Relaxed structures: amorphous Ti63Ta24La13 oxide

A learned potential made each cell by melting and quenching, and DFT then relaxed it at 0 K.

A cell of the glass, with its volume free (La4O68Ta8Ti21), relaxed in r2SCAN+rVV10:
101
Lattice="10.6792 0 0 0 10.6792 0 0 0 10.6792" pbc="T T T"
O 2.689 8.402 0.035
O 0.984 0.253 0.074
O 6.411 6.784 0.091
O 10.275 2.792 0.154
Ti 8.302 2.988 0.322
O 9.018 6.733 0.365
O 6.607 2.535 0.632
O 8.777 0.884 0.71
Ti 5.504 1.191 0.747
O 1.097 6.087 0.722
O 2.021 2.473 0.945
Ti 7.671 5.68 1.012
O 3.613 0.279 1.103
O 5.234 8.841 1.278
Ti 10.674 1.268 1.397
O 3.64 6.68 1.598
Ta 3.413 9.148 1.64
Ti 4.259 4.891 1.724
O 7.672 8.921 1.768
O 8.397 4.086 1.867
O 4.61 2.743 2.181
O 5.944 5.273 2.165
La 10.403 7.414 2.226
Ti 8.179 10.538 2.217
O 10.087 10.093 2.329
O 6.352 0.74 2.462
O 1.764 8.835 2.643
O 1.388 0.861 2.684
O 2.764 4.334 2.747
O 9.678 2.003 2.833
Ti 2.666 2.324 2.786
O 8.238 6.381 2.803
La 6.021 7.527 3.183
O 10.33 4.896 3.388
O 4.092 8.86 3.527
O 1.631 6.549 3.619
Ta 5.581 2.121 3.809
O 3.761 1.208 3.894
O 7.361 2.954 3.936
Ta 8.431 4.723 3.926
Ti 0.694 10.188 3.877
Ti 1.334 4.761 4.025
O 8.206 0.054 4.17
O 1.568 2.871 4.179
Ti 2.651 7.853 4.362
Ti 9.136 1.718 4.518
O 10.654 8.551 4.531
O 4.136 6.483 4.554
O 4.936 3.582 4.826
O 6.83 5.618 4.806
O 2.225 9.844 4.917
O 10.669 0.803 5.078
O 5.766 0.594 5.194
O 6.952 8.505 5.237
O 9.292 3.425 5.401
O 9.113 6.082 5.38
Ti 3.826 0.001 5.503
Ti 4.967 5.313 5.629
Ti 7.218 10.291 5.831
O 1.417 4.773 5.919
O 2.042 7.387 6.072
O 8.193 1.34 6.294
Ta 7.724 6.985 6.288
La 1.343 2.341 6.429
Ti 0.094 8.12 6.373
O 3.295 1.189 6.603
O 9 8.468 6.723
O 4.239 9.251 6.673
O 5.871 6.566 6.831
O 3.811 5.059 7.05
O 6.989 4.047 7.231
Ta 8.402 2.896 7.334
Ti 2.057 5.912 7.286
O 0.93 9.433 7.326
O 7.047 10.299 7.638
O 0.21 6.726 7.666
O 10.24 3.212 7.883
O 8.028 6.538 8.17
Ti 3.776 8.887 8.353
O 3.027 7.169 8.583
O 9.815 0.132 8.735
La 5.781 5.39 8.838
O 1.749 2.372 8.873
O 8.007 2.059 9.006
O 1.832 5.062 9.041
O 2.696 10.372 9.017
Ti 7.966 0.032 9.158
Ti 9.536 6.853 9.197
O 5.297 8.575 9.187
Ta 0.642 9.836 9.167
Ti 0.432 3.793 9.458
O 9.973 5.134 9.473
O 8.137 8.93 9.688
O 0.075 8.243 9.852
O 4.437 1.924 9.984
Ta 2.686 1.391 10.163
O 7.601 4.515 10.198
O 6.459 10.67 10.409
Ta 2.614 6.417 10.503
O 3.963 4.923 10.57
Ti 6.548 8.619 10.585

A cell of the glass, with its volume free (La4O68Ta8Ti21), relaxed in r2SCAN+rVV10:
101
Lattice="10.7479 0 0 0 10.7479 0 0 0 10.7479" pbc="T T T"
La 10.261 10.444 0.06
Ti 8.168 6.597 0.17
O 6.611 5.665 0.32
Ta 1.625 7.257 0.437
Ti 4.745 7.95 0.369
La 0.042 3.796 0.669
O 5.255 3.373 0.905
O 6.307 8.734 1.012
O 8.289 2.787 1.281
O 0.974 5.84 1.327
O 3.271 1.313 1.356
O 2.951 8.306 1.431
O 6.082 1.033 1.53
O 0.348 1.56 1.53
O 0.333 8.59 1.463
Ti 2.919 10.232 1.457
Ti 5.615 5.048 1.687
O 8.668 9.746 1.759
O 4.863 6.692 1.931
O 8.661 6.936 2
Ti 4.454 2.308 2.24
Ta 6.8 10.105 2.246
Ta 9.727 8.301 2.703
Ti 7.501 2.597 2.834
O 3.903 4.16 2.798
O 4.374 10.107 2.877
O 6.877 4.653 2.975
O 1.833 10.535 3.021
Ti 1.149 1.615 3.096
O 7.907 0.795 3.377
O 0.981 3.603 3.354
O 5.718 2.32 3.668
O 6.638 9.187 3.789
O 3.111 1.886 3.857
O 0.104 7.354 3.92
O 10.458 1.525 4.231
Ta 2.597 4.492 4.174
O 2.903 6.261 4.19
La 4.917 7.59 4.172
O 9.541 9.568 4.239
O 8.51 3.134 4.332
Ti 3.321 10.693 4.306
O 9.494 5.326 4.71
Ti 9.028 0.394 4.782
Ti 7.623 5.03 4.76
Ti 10.282 3.524 5.035
O 7.018 6.727 4.972
O 3.472 9.055 5.257
O 4.797 0.629 5.45
Ti 4.914 2.648 5.392
O 6.087 4.127 5.47
O 1.921 0.127 5.685
O 3.541 3.833 5.662
O 1.03 5.031 5.658
Ta 10.721 6.698 5.689
O 1.081 2.671 6.003
O 7.593 0.16 6.099
O 9.129 7.519 6.422
O 5.932 8.56 6.372
O 0.941 8.146 6.461
O 9.938 0.705 6.682
O 9.747 3.669 6.748
O 7.808 5.194 6.75
Ta 5.715 10.354 6.789
Ti 1.065 1.035 6.942
Ti 7.206 7.178 6.912
Ti 2.496 9.05 6.881
O 5.467 2.495 7.14
O 5.567 6.123 7.283
Ti 6.14 4.27 7.448
Ti 0.956 3.968 7.525
O 3.205 7.555 7.632
O 10.485 5.981 7.72
O 4.147 10.05 7.825
Ta 8.546 10.671 7.894
O 7.9 8.824 7.962
O 1.793 10.396 8.124
O 1.816 2.308 8.245
O 2.414 4.839 8.187
O 6.578 0.26 8.367
Ti 9.031 4.705 8.363
Ta 9.715 7.755 8.54
O 10.125 9.663 8.48
Ti 4.111 6.315 8.606
O 7.49 3.687 8.679
O 8.11 6.516 8.678
O 4.799 4.391 8.912
O 10.544 3.709 9.017
Ti 3.157 3.337 9.255
Ti 3.269 0.03 9.38
O 8.74 0.942 9.478
O 4.089 1.625 9.478
O 5.295 7.471 9.476
O 0.647 7.634 9.611
La 6.534 2.051 10.09
O 3.2 6.575 10.328
O 8.993 8.18 10.301
O 9.267 5.305 10.406
O 4.234 9.794 10.62
O 2.321 3.611 10.713
O 1.848 10.454 10.683

A cell of the glass, with its volume free (La4O66Ta8Ti20), relaxed in r2SCAN+rVV10:
98
Lattice="10.6661 0 0 0 10.6661 0 0 0 10.6661" pbc="T T T"
O 1.446 4.731 0.331
O 6.996 9.273 0.479
O 0.856 9.562 0.547
O 7.39 5.543 0.744
Ta 0.4 0.671 0.801
Ti 5.555 5.214 0.836
O 5.363 7.171 0.919
La 5.365 0.648 1.031
Ti 7.331 7.503 1.036
O 7.768 1.406 1.099
Ti 7.809 3.285 1.066
O 9.491 4.094 1.14
Ti 3.833 8.219 1.08
O 3.653 5.013 1.205
Ti 0.43 7.806 1.212
O 1.902 1.47 1.507
O 5.984 3.418 1.503
O 2.262 7.331 1.453
O 9.125 7.89 1.596
Ti 2.022 5.275 2.23
O 9.982 0.61 2.286
O 0.195 5.968 2.271
O 4.207 9.436 2.336
O 4.207 2.138 2.589
O 0.987 3.663 2.916
O 5.707 5.441 2.888
O 7.061 7.666 2.919
O 8.439 2.969 3.006
Ta 9.866 4.484 3.028
O 6.458 0.384 3.134
Ta 8.235 0.933 3.128
Ti 2.49 2.317 3.144
O 0.224 8.421 3.331
Ti 5.064 3.763 3.426
Ti 8.979 7.854 3.477
O 3.241 4.132 3.626
O 8.647 5.852 3.618
O 2.232 6.368 3.703
O 8.601 9.71 3.887
Ti 6.021 6.736 4.292
O 2.645 1.223 4.514
O 4.411 7.48 4.631
La 4.547 10.028 4.626
O 5.786 2.574 4.659
O 8.374 1.368 5.02
O 10.036 4.305 5.071
O 5.01 5.022 5.117
Ti 0.739 8.39 5.073
Ta 3.25 5.813 5.198
O 6.595 8.678 5.196
O 9.642 7.41 5.299
O 2.171 9.601 5.28
O 0.235 1.748 5.377
Ti 7.828 9.817 5.684
Ti 8.815 5.722 5.844
O 7.06 6.292 5.78
O 10.461 9.849 5.914
Ti 1.434 0.533 6.032
O 2.112 4.472 5.95
O 1.783 7.094 6.026
O 7.91 3.745 6.117
O 6.484 0.321 6.186
Ta 6.756 2.241 6.204
Ti 9.65 2.751 6.169
O 2.366 2.077 7.001
O 4.193 0.416 7.055
O 3.831 6.345 7.131
O 8.376 9.193 7.374
O 5.542 2.888 7.508
Ti 1.642 3.738 7.478
O 8.506 1.691 7.556
O 8.782 5.765 7.604
O 10.52 3.406 7.673
Ti 10.318 9.642 7.844
O 0.939 0.215 7.851
Ti 3.945 2.098 8.015
La 6.185 6.121 8.001
Ta 2.227 7.177 7.984
O 0.495 8.101 8.016
O 3.027 8.942 8.004
O 5.858 8.705 8.267
O 1.43 5.434 8.444
Ta 4.44 9.948 8.585
O 3.024 3.554 8.841
O 6.766 0.407 9.295
Ta 7.555 9.234 9.262
Ti 8.43 1.492 9.366
O 4.126 1.08 9.492
O 9.26 10.14 9.472
La 9.916 5.097 9.669
O 3.122 6.884 9.7
O 7.715 7.368 9.651
O 7.918 3.196 9.841
O 5.079 5.003 9.756
Ti 2.944 5.053 10.054
O 10.181 1.726 10.163
O 0.062 7.084 10.374
O 4.149 9.469 10.438

A cell of the glass, with its volume free (La5O65Ta7Ti20), relaxed in r2SCAN+rVV10:
97
Lattice="10.5581 0 0 0 10.5581 0 0 0 10.5581" pbc="T T T"
Ti 4.157 3.909 0.045
O 4.849 2.169 0.123
O 5.769 7.617 0.298
O 8.916 7.689 0.345
Ti 2.224 7.162 0.4
O 2.621 2.641 0.515
Ti 7.398 8.616 0.496
Ta 8.966 2.765 0.567
O 2.676 5.197 0.565
O 2.999 8.811 0.609
Ti 1.233 3.847 0.72
O 10.427 9.945 0.865
O 7.37 1.727 1.01
O 0.203 2.266 1.049
O 9.979 4.757 1.121
O 5.873 9.993 1.151
O 0.798 7.463 1.534
O 4.824 4.453 1.714
Ta 4.515 8.768 1.734
O 7.421 5.741 2.138
Ti 10.086 8.623 2.069
La 1.729 0.668 2.225
O 3.425 6.976 2.183
O 8.531 3.315 2.426
O 8.049 8.815 2.401
O 1.814 4.003 2.56
Ti 3.293 5.261 2.681
O 8.971 0.666 2.813
O 3.849 10.23 2.754
Ta 9.043 5.24 2.879
Ti 7.573 1.798 3.147
Ti 6.163 4.625 3.186
O 5.535 8.055 3.174
O 0.37 9.664 3.501
O 6.317 0.412 3.607
O 6.034 2.896 3.593
O 9.866 6.84 3.553
O 3.287 2.221 3.939
O 0.624 1.921 4.024
O 4.725 5.323 4.005
Ta 7.036 9.104 4.054
Ti 1.766 3.308 4.438
O 7.809 4.75 4.366
Ti 9.808 0.699 4.457
Ta 4.483 0.76 4.509
O 2.246 5.316 4.475
O 1.929 7.696 4.509
O 10.372 4.541 4.565
O 8.566 2.123 4.783
Ta 0.633 6.363 5.124
O 7.103 7.565 5.15
O 8.461 9.86 5.092
O 2.902 10.381 5.088
O 5.404 9.546 5.289
La 4.349 7.288 5.399
Ti 1.521 9.243 5.486
Ti 8.799 3.846 5.835
O 0.275 0.054 5.971
O 10.478 8.097 5.964
O 5.031 1.482 6.13
O 2.136 3.254 6.241
O 5.958 5.571 6.348
O 8.89 5.64 6.681
O 7.438 3.313 6.887
O 0.936 5.923 6.941
Ta 7.33 6.699 6.91
O 2.512 8.41 6.94
Ti 9.522 9.5 6.926
La 4.799 3.727 7.024
O 3.518 5.827 7.144
O 9.996 3.08 7.166
O 8.507 0.591 7.308
O 8.124 8.451 7.405
La 6.218 10.176 7.476
O 5.552 7.799 7.664
Ti 1.25 3.075 7.879
Ti 2.323 6.891 7.936
Ti 8.332 2.177 8.16
O 1.381 1.384 8.452
O 10.478 9.498 8.532
O 3.256 3.081 8.689
O 6.684 1.709 8.809
O 7.27 6.338 8.834
O 4.563 0.216 9.203
Ti 5.368 6.753 9.214
O 0.79 4.072 9.427
O 5.123 4.853 9.388
La 9.583 5.931 9.353
O 3.567 7.084 9.439
O 1.115 6.976 9.479
Ti 3.182 1.386 9.584
O 8.445 3.75 9.639
Ti 0.264 0.182 9.738
O 9.371 1.401 9.691
O 7.297 9.857 9.746
Ti 6.108 0.821 10.406
O 2.009 0.29 10.456

A cell of the glass, with its volume free (La4O68Ta8Ti21), relaxed in r2SCAN+rVV10:
101
Lattice="10.7145 0 0 0 10.7145 0 0 0 10.7145" pbc="T T T"
O 2.623 4.916 0.065
O 2.692 2.22 0.215
Ti 6.806 3.113 0.316
Ta 1.505 8.395 0.272
O 4.071 0.408 0.487
O 0.374 0.933 0.567
La 4.764 5.777 0.64
O 6.342 10.11 0.844
O 0.452 4.067 0.995
O 4.375 8.2 1.12
O 8.526 8.417 1.167
Ta 8.694 6.533 1.295
O 7.373 1.825 1.441
Ti 2.266 3.594 1.464
O 1.593 6.928 1.467
Ti 2.467 0.757 1.632
O 1.979 9.681 1.603
O 6.402 4.351 1.703
La 9.847 2.334 1.951
O 3.948 3.707 2.18
O 8.795 4.502 2.267
Ti 6.773 0.265 2.456
O 1.586 2.104 2.478
O 10.062 6.591 2.639
O 7.193 6.648 2.841
O 8.565 0.078 2.886
O 4.186 6.2 2.978
Ti 1.012 6.333 3.216
O 3.431 0.335 3.305
O 1.883 4.731 3.29
Ta 7.32 4.785 3.409
La 3.935 8.551 3.414
O 6.369 9.166 3.353
O 5.838 1.159 3.672
Ti 3.843 4.639 3.789
O 1.782 7.835 4.101
O 9.785 8.603 4.134
O 10.064 1.664 4.212
O 5.734 4.139 4.318
Ti 7.026 7.902 4.451
Ta 9.271 10.443 4.602
O 8.098 3.437 4.733
Ta 4.242 1.172 4.903
O 3.329 2.823 4.874
O 8.016 6.052 5.028
O 0.243 6.207 5.138
O 5.433 7.338 5.102
Ti 0.393 8.153 5.326
O 0.377 10.209 5.263
O 7.938 9.241 5.527
O 3.687 5.393 5.579
Ti 9.524 2.451 5.748
O 5.033 10.172 5.774
Ti 6.571 3.401 6.009
O 8.61 0.889 6.055
O 2.837 0.541 6.179
O 5.511 2.032 6.219
Ti 9.366 5.879 6.211
O 10.103 4.165 6.529
O 0.496 1.889 6.585
O 9.745 7.636 6.719
La 2.05 3.896 6.774
O 5.997 4.883 6.829
Ta 4.805 6.384 6.842
Ta 1.213 0.156 6.949
O 1.489 8.735 6.934
O 6.651 7.699 7.261
O 7.959 2.914 7.36
O 4.134 8.22 7.404
Ti 8.599 8.991 7.439
Ti 5.395 9.652 7.445
O 2.949 6.073 7.716
O 9.945 10.139 7.738
O 7.164 10.324 7.811
O 8.476 5.556 8
Ti 2.44 7.752 8.185
O 3.341 2.646 8.271
Ti 7.851 1.212 8.445
Ti 9.274 3.853 8.594
O 4.586 0.045 8.693
O 1.432 0.353 8.813
O 5.314 6.154 8.833
Ti 7.084 6.687 8.825
O 9.625 1.928 8.878
O 0.368 4.305 8.88
O 8.433 8.16 9.073
O 6.439 1.737 9.439
O 1.298 7.025 9.475
O 6.044 8.644 9.603
Ti 10.514 0.316 9.749
Ta 4.211 1.841 9.65
O 2.967 8.81 9.749
O 8.528 0.086 10.018
O 8.277 3.774 10.156
O 5.059 3.413 10.398
Ti 0.845 5.278 10.353
O 10.701 9.226 10.396
Ti 7.694 9.248 10.505
Ti 4.716 9.444 10.6
O 9.918 6.171 10.684
O 7.177 6.356 10.705

A cell of the glass, with its volume free (La4O66Ta8Ti20), relaxed in r2SCAN+rVV10:
98
Lattice="10.744 0 0 0 10.744 0 0 0 10.744" pbc="T T T"
Ti 5.174 9.282 0.056
O 9.399 0.756 0.24
O 3.506 9.974 0.241
Ti 8.608 4.993 0.265
La 0.185 2.547 0.788
O 2.644 4.734 0.828
O 1.73 7.458 1.003
O 1.27 0.375 1.06
O 6.947 1.542 1.21
Ta 8.093 8.459 1.203
O 10.147 7.993 1.424
O 4.73 3.284 1.487
O 8.114 6.556 1.48
O 7.121 4.513 1.592
O 6.274 9.626 1.562
O 10.121 4.503 1.992
O 8.701 10.065 2.164
Ti 6.433 2.911 2.292
O 2.035 2.438 2.508
Ti 6.896 0.35 2.567
Ti 0.904 7.961 2.663
O 5.007 6.435 2.754
Ti 1.809 0.624 2.895
Ta 6.949 5.904 3.011
La 3.317 4.205 3.146
O 3.311 10.531 3.109
O 7.411 7.919 3.203
O 5.564 1.348 3.343
O 10.514 1.275 3.26
O 0.583 9.632 3.301
O 7.925 2.303 3.381
Ti 10.291 4.971 3.673
O 2.554 7.505 3.697
Ti 9.652 10.466 3.734
O 0.079 6.825 3.797
O 6.229 4.178 3.888
O 8.462 5.359 4.032
Ti 4.318 7.361 4.199
O 1.357 4.806 4.322
O 7.606 10.477 4.303
O 5.191 8.931 4.719
O 1.872 1.056 4.848
Ti 7.962 3.396 4.845
O 9.887 3.438 4.781
O 9.287 8.859 4.943
O 6.196 6.694 4.998
La 4.226 0.569 5.089
Ta 7.227 8.619 5.079
Ti 0.302 1.919 5.156
O 3.768 3.153 5.249
O 3.599 6.017 5.37
Ti 1.564 6.398 5.375
O 9.887 0.571 5.549
O 1.148 8.153 5.999
O 7.767 2.05 6.127
O 10.573 6.063 6.294
O 7.701 4.604 6.414
O 8.11 7.396 6.432
Ta 10.088 8.05 6.596
O 7.023 9.803 6.606
Ti 8.318 0.323 6.662
Ta 3.666 4.326 6.661
Ti 6.732 6.049 6.654
O 0.826 2.52 6.828
O 1.97 5.283 7.064
O 5.339 1.299 7.171
O 5.374 4.721 7.202
O 9.68 9.698 7.517
O 3.377 2.998 7.991
O 5.893 7.107 8.001
O 9.536 4.365 8.101
Ta 0.228 5.409 8.253
O 2.829 0.422 8.382
O 8.441 0.906 8.424
Ti 1.616 2.335 8.41
La 7.511 3.177 8.413
O 10.323 7.335 8.411
Ta 4.562 1.175 8.792
O 0.517 1.111 9.305
O 1.087 3.847 9.269
O 1.666 6.575 9.416
O 5.586 10.445 9.479
Ta 9.731 10.574 9.498
Ti 5.803 6.529 9.646
O 5.404 2.673 9.677
O 7.259 5.358 9.719
O 4.352 5.231 9.823
O 0.735 9.385 9.8
O 9.005 8.905 10.25
Ti 2.038 10.697 10.246
O 2.903 1.998 10.29
O 10.128 5.885 10.304
Ti 0.161 7.634 10.418
O 8.867 3.356 10.505
O 4.308 7.603 10.452
Ti 3.929 3.517 10.646
O 6.686 7.951 10.621
Ti 2.891 6.347 10.67
